Relaxed surfaces of La3AlBr3 (Pm-3m)

Miller indices refer to the conventional cell with roughly a = 6.2 Å. A slab's termination, or an adsorbate's site, needn't be the most stable one. Unless it was free, the lattice is the bulk crystal's, which may come from another functional.

A (100) slab (2 Al, 6 Br and 6 La atoms), relaxed in RPBE with the first 7 atoms held:
14
Lattice="6.2584 0 0 0 6.2584 0 0 0 25.0276" pbc="T T F"
Br 3.129 0 6.537
Br 0 3.129 6.537
La 3.129 3.129 6.782
Br 0 0 9.699
La 3.129 0 9.699
La 0 3.129 9.699
Al 3.129 3.129 9.699
Br 3.129 0 12.843
Br 0 3.129 12.843
La 3.129 3.129 12.86
La 3.129 0 15.884
La 0 3.129 15.884
Al 3.129 3.129 16.017
Br 0 0 16.362

A (100) slab (2 Al, 6 Br and 6 La atoms), relaxed in RPBE with the first 7 atoms held:
14
Lattice="6.2584 0 0 0 6.2584 0 0 0 25.0276" pbc="T T F"
Br 0 0 6.197
Al 3.129 3.129 6.534
La 3.129 0 6.663
La 0 3.129 6.663
Br 3.129 0 9.699
Br 0 3.129 9.699
La 3.129 3.129 9.699
Br 0 0 12.774
Al 3.129 3.129 12.818
La 3.129 0 12.876
La 0 3.129 12.876
La 3.129 3.129 15.752
Br 3.129 0 16.021
Br 0 3.129 16.021

A (100) slab with H added as an adsorbate (2 Al, 6 Br, 1 H and 6 La atoms), relaxed in RPBE with the first 7 atoms held:
15
Lattice="6.2584 0 0 0 6.2584 0 0 0 25.0276" pbc="T T F"
Br 0 0 6.197
Al 3.129 3.129 6.534
La 3.129 0 6.663
La 0 3.129 6.663
Br 3.129 0 9.699
Br 0 3.129 9.699
La 3.129 3.129 9.699
Br 0.061 6.198 12.63
Al 3.07 3.189 12.743
La 3.2 0.022 12.92
La 6.237 3.059 12.92
H 4.197 2.062 13.904
La 3.242 3.016 15.725
Br 0.104 3.19 16.076
Br 3.069 6.155 16.076

A (100) slab with H added as an adsorbate (2 Al, 6 Br, 1 H and 6 La atoms), relaxed in RPBE with the first 7 atoms held:
15
Lattice="6.2584 0 0 0 6.2584 0 0 0 25.0276" pbc="T T F"
Br 3.129 0 6.537
Br 0 3.129 6.537
La 3.129 3.129 6.782
Br 0 0 9.699
La 3.129 0 9.699
La 0 3.129 9.699
Al 3.129 3.129 9.699
Br 6.248 3.121 12.836
Br 3.121 6.248 12.835
La 3.11 3.11 12.867
La 3.025 0.08 15.871
La 0.079 3.027 15.871
Al 3.196 3.198 16.032
Br 6.174 6.177 16.108
H 2.076 2.079 16.904
